Relaxed point defects in Zr3SiN (Cmcm)

Each is one defect in a periodic cell, named by the atoms that it adds and removes. Nearby atoms may have rearranged, and its site needn't be the most stable one. Unless it was free, the lattice is the bulk crystal's, which may come from another functional.

One interstitial H atom (HN8Si8Zr24), relaxed in r2SCAN with the lattice free:
41
Lattice="-5.2062 -5.5746 0 -3.4687 11.1473 0 1.7344 -5.5737 -8.6" pbc="T T T"
N -1.73 5.54 -8.597
Zr -3.468 -7.073 -8.146
Zr -5.206 -1.5 -8.142
Zr -1.736 -1.509 -8.133
Zr -3.466 4.075 -8.138
Zr -5.205 -4.953 -6.454
Si 0.002 -2.867 -6.453
Zr -3.467 0.624 -6.453
Si -5.206 2.703 -6.453
Zr -1.733 -4.95 -6.448
Si -3.472 -2.871 -6.449
Zr -6.939 0.621 -6.448
Si -1.732 2.707 -6.449
Zr -3.471 -7.074 -4.76
Zr -5.203 -1.499 -4.755
Zr -1.732 -1.498 -4.764
Zr -3.47 4.065 -4.769
N -3.47 -0.034 -4.302
N 0.005 -0.034 -4.304
N -5.193 5.536 -4.296
N -1.741 5.534 -4.297
Zr -3.467 7.024 -3.857
Zr -3.462 -4.149 -3.843
Zr -5.205 1.426 -3.841
Zr -1.733 1.424 -3.846
Si -5.189 -2.798 -2.151
Si -1.744 -2.748 -2.151
Zr -3.475 -0.693 -2.151
Zr 0.005 -0.691 -2.151
Si -6.938 2.806 -2.151
Si -3.466 2.79 -2.151
Zr -1.713 4.847 -2.151
Zr -5.218 4.853 -2.151
H -3.463 5.928 -2.151
Zr -5.205 1.426 -0.461
Zr -1.733 1.424 -0.456
Zr -6.931 6.998 -0.459
Zr -3.467 7.024 -0.445
N -3.47 -0.034 0
N -5.193 5.536 -0.006
N -1.741 5.534 -0.005

Cu in place of one Zr atom (CuN12Si12Zr35), relaxed in r2SCAN:
60
Lattice="-10.4186 0 0 5.2093 5.5592 8.6036 0 22.2367 17.2072" pbc="T T T"
Si -5.209 2.746 2.142
Si -8.668 2.757 2.158
Si -1.75 2.757 2.158
Zr -6.948 4.103 3.833
Zr -3.471 4.103 3.833
Zr 0 4.109 3.863
Zr -5.209 4.95 6.447
Zr -1.747 4.92 6.452
Zr 1.747 4.92 6.452
Zr -6.958 7.026 8.149
Zr -3.46 7.026 8.149
Zr 0 7.031 8.155
N -5.209 5.581 8.616
N -1.738 5.583 8.608
N 1.738 5.583 8.608
Zr -1.747 9.681 9.042
Zr 1.747 9.681 9.042
Cu -5.209 9.152 9.383
Zr -6.933 11.733 10.703
Zr -3.485 11.733 10.703
Zr 0 11.788 10.743
Si -5.209 13.833 10.735
Si -8.667 13.86 10.74
Si -1.751 13.86 10.74
Zr 0 15.213 12.45
Zr -6.953 15.217 12.453
Zr -3.466 15.217 12.453
N -3.474 11.116 12.899
N 0 11.12 12.889
N 3.474 11.116 12.899
N -8.685 16.669 12.93
N -1.733 16.669 12.93
Zr -5.209 12.579 13.339
Zr -1.751 12.577 13.339
Zr 1.751 12.577 13.339
Si 0 13.888 15.004
Zr -5.209 16.025 15.049
Si -3.474 13.948 15.062
Si 3.474 13.948 15.062
Zr -1.723 16.005 15.093
Zr 1.723 16.005 15.093
Zr -6.913 18.184 16.736
Zr -3.505 18.184 16.736
Zr 0 18.037 16.769
N -5.209 16.704 17.191
N -1.877 16.79 17.158
N 1.877 16.79 17.158
Zr -5.209 20.804 17.664
Zr -1.727 20.797 17.653
Zr 1.727 20.797 17.653
Zr -6.949 22.902 19.371
Zr -3.469 22.902 19.371
Zr 0 22.882 19.375
N 0 22.237 21.505
Zr -5.209 23.68 21.983
Zr -1.744 23.702 21.966
Zr 1.744 23.702 21.966
Si 0 25.104 23.616
Si -3.492 25.079 23.659
Si 3.492 25.079 23.659

Cu in place of one Si atom (CuN12Si11Zr36), relaxed in r2SCAN:
60
Lattice="-10.4186 0 0 5.2093 5.5592 8.6036 0 22.2367 17.2072" pbc="T T T"
Si -8.685 2.752 2.151
Si -5.209 2.757 2.151
Si -1.734 2.752 2.151
Zr -6.946 4.101 3.856
Zr -3.472 4.101 3.856
Zr 0 4.096 3.86
N -8.684 5.558 4.308
N -1.735 5.558 4.308
Zr -5.209 4.909 6.445
Zr -1.738 4.893 6.463
Zr 1.738 4.893 6.463
Zr -6.944 7.022 8.153
Zr -3.474 7.022 8.153
Zr 0 7.013 8.161
N -5.209 5.558 8.598
N 0 11.123 8.609
Zr -5.209 9.655 9.045
Zr -1.737 9.66 9.049
Zr 1.737 9.66 9.049
Zr -6.91 11.749 10.754
Zr -3.508 11.749 10.754
Zr 0 11.781 10.754
Si -8.635 13.854 10.754
Cu -5.209 13.885 10.754
Si -1.784 13.854 10.754
Zr 0 15.222 12.442
Zr -6.926 15.237 12.463
Zr -3.493 15.237 12.463
N 0 11.123 12.9
N -5.209 16.677 12.911
Zr -1.748 12.574 13.349
Zr 1.748 12.574 13.349
Zr -5.209 12.548 13.403
Si 0 13.929 15.044
Zr -1.738 16.011 15.046
Zr 1.738 16.011 15.046
Si -3.476 13.939 15.061
Si 3.476 13.939 15.061
Zr -5.209 16.028 15.064
Zr 0 18.107 16.71
Zr -6.958 18.133 16.764
Zr -3.461 18.133 16.764
N -1.735 16.677 17.201
N 1.735 16.677 17.201
N -6.953 22.233 17.212
N -3.466 22.233 17.212
Zr -1.716 20.797 17.65
Zr 1.716 20.797 17.65
Zr -5.209 20.781 17.671
Zr -6.943 22.903 19.358
Zr -3.476 22.903 19.358
Zr 0 22.903 19.358
N -3.466 22.233 21.504
N 3.466 22.233 21.504
Zr -5.209 23.691 21.952
Zr -1.735 23.7 21.96
Zr 1.735 23.7 21.96
Si 0 25.047 23.672
Si -3.476 25.057 23.656
Si 3.476 25.057 23.656

Cu in place of one N atom (CuN11Si12Zr36), relaxed in r2SCAN:
60
Lattice="-10.4186 0 0 5.2093 5.5592 8.6036 0 22.2367 17.2072" pbc="T T T"
N -6.896 0 0
N -3.522 0 0
Cu 0 0 0
Si -5.209 2.755 2.137
Si -8.651 2.778 2.161
Si -1.767 2.778 2.161
Zr 0 4.091 3.842
Zr -6.954 4.102 3.851
Zr -3.465 4.102 3.851
Zr -5.209 4.79 6.298
Zr -1.72 4.888 6.441
Zr 1.72 4.888 6.441
Si -5.209 8.329 6.495
Zr 0 7.027 8.129
Zr -7.144 7.111 8.126
Zr -3.274 7.111 8.126
N -6.941 11.118 8.604
N -3.478 11.118 8.604
N 0 11.118 8.604
Zr -1.737 9.662 9.039
Zr 1.737 9.662 9.039
Zr -5.209 9.651 9.071
Zr 0 11.737 10.751
Zr -6.929 11.77 10.755
Zr -3.489 11.77 10.755
Si -8.717 13.808 10.797
Si -1.702 13.808 10.797
Zr -6.958 15.213 12.452
Zr -3.461 15.213 12.452
Zr 0 15.227 12.465
N -3.477 11.12 12.906
N 0 11.135 12.877
N 3.477 11.12 12.906
N -8.686 16.676 12.905
N -5.209 16.661 12.934
N -1.732 16.676 12.905
Zr -5.209 12.569 13.346
Zr -1.748 12.583 13.358
Zr 1.748 12.583 13.358
Si -3.507 13.988 15.014
Si 3.507 13.988 15.014
Zr -1.72 16.026 15.055
Zr 1.72 16.026 15.055
Zr -5.209 16.059 15.06
Zr 0 18.145 16.74
Zr -6.947 18.134 16.772
Zr -3.472 18.134 16.772
Zr -1.935 20.685 17.685
Zr 1.935 20.685 17.685
Zr -5.209 20.769 17.682
Si 0 19.467 19.316
Zr -6.93 22.908 19.369
Zr -3.489 22.908 19.369
Zr 0 23.006 19.512
Zr -5.209 23.705 21.969
Zr -1.744 23.694 21.96
Zr 1.744 23.694 21.96
Si -3.442 25.018 23.65
Si 3.442 25.018 23.65
Si 0 25.041 23.673

One N vacancy (N11Si12Zr36), relaxed in r2SCAN:
59
Lattice="-10.4186 0 0 5.2093 5.5592 8.6036 0 22.2367 17.2072" pbc="T T T"
N -6.904 0 0
N -3.514 0 0
Si -8.674 2.747 2.164
Si -1.744 2.747 2.164
Si -5.209 2.76 2.154
Zr 0 4.103 3.844
Zr -6.941 4.108 3.875
Zr -3.477 4.108 3.875
N -8.683 5.563 4.307
N -5.209 5.553 4.345
N -1.736 5.563 4.307
Zr -1.722 4.899 6.449
Zr 1.722 4.899 6.449
Zr -5.209 4.905 6.492
Si -5.209 8.315 6.51
Zr 0 7.022 8.144
Zr -7.064 7.052 8.162
Zr -3.354 7.052 8.162
N -6.94 11.118 8.604
N -3.478 11.118 8.604
N 0 11.118 8.604
Zr -1.745 9.656 9.04
Zr 1.745 9.656 9.04
Zr -5.209 9.643 9.057
Zr 0 11.746 10.763
Zr -6.929 11.779 10.757
Zr -3.489 11.779 10.757
Si -8.694 13.835 10.765
Si -1.724 13.835 10.765
Zr -6.95 15.211 12.454
Zr -3.468 15.211 12.454
Zr 0 15.216 12.455
Zr -5.209 12.579 13.355
Zr -1.741 12.585 13.357
Zr 1.741 12.585 13.357
Si -3.485 13.961 15.046
Si 3.485 13.961 15.046
Zr -5.209 16.049 15.048
Zr -1.72 16.017 15.054
Zr 1.72 16.017 15.054
Zr -6.954 18.14 16.771
Zr -3.465 18.14 16.771
Zr 0 18.153 16.754
Zr -1.855 20.744 17.648
Zr 1.855 20.744 17.648
Zr -5.209 20.774 17.667
Si 0 19.481 19.301
Zr 0 22.89 19.318
Zr -6.931 22.897 19.362
Zr -3.487 22.897 19.362
N -3.473 22.233 21.504
N 0 22.243 21.465
N 3.473 22.233 21.504
Zr -1.732 23.688 21.935
Zr 1.732 23.688 21.935
Zr -5.209 23.693 21.966
Si -3.465 25.048 23.647
Si 3.465 25.048 23.647
Si 0 25.035 23.656
